Relaxed crystal structures

MnFe2Si2 (P4/m), relaxed in PBE:
{"group": "P4/m", "cell": {"a": 6.211, "c": 2.768}, "sites": [["Mn", "1a", 0, 0, 0], ["Mn", "1d", 0.5, 0.5, 0.5], ["Fe", "4k", 0.3067, 0.0951, 0.5], ["Si", "4j", 0.2047, 0.3915, 0]]}

FeRu2Si2 (C2/m), relaxed in PBE:
{"group": "C2/m", "cell": {"a": 12.406, "b": 4.116, "c": 5.031, "beta": 105.68}, "sites": [["Fe", "2a", 0, 0, 0], ["Fe", "2c", 0, 0, 0.5], ["Ru", "4i", 0.3976, 0, 0.1069], ["Ru", "4i", 0.2019, 0, 0.3049], ["Si", "4i", 0.1927, 0, 0.7921], ["Si", "4i", 0.4052, 0, 0.6092]]}

Fe2RuSi2 (C2/m), relaxed in PBE:
{"group": "C2/m", "cell": {"a": 12.084, "b": 4.026, "c": 4.954, "beta": 106.34}, "sites": [["Fe", "2a", 0, 0, 0], ["Fe", "2c", 0, 0, 0.5], ["Ru", "4i", 0.3944, 0, 0.1052], ["Fe", "4i", 0.2021, 0, 0.3087], ["Si", "4i", 0.1976, 0, 0.7825], ["Si", "4i", 0.3971, 0, 0.6065]]}
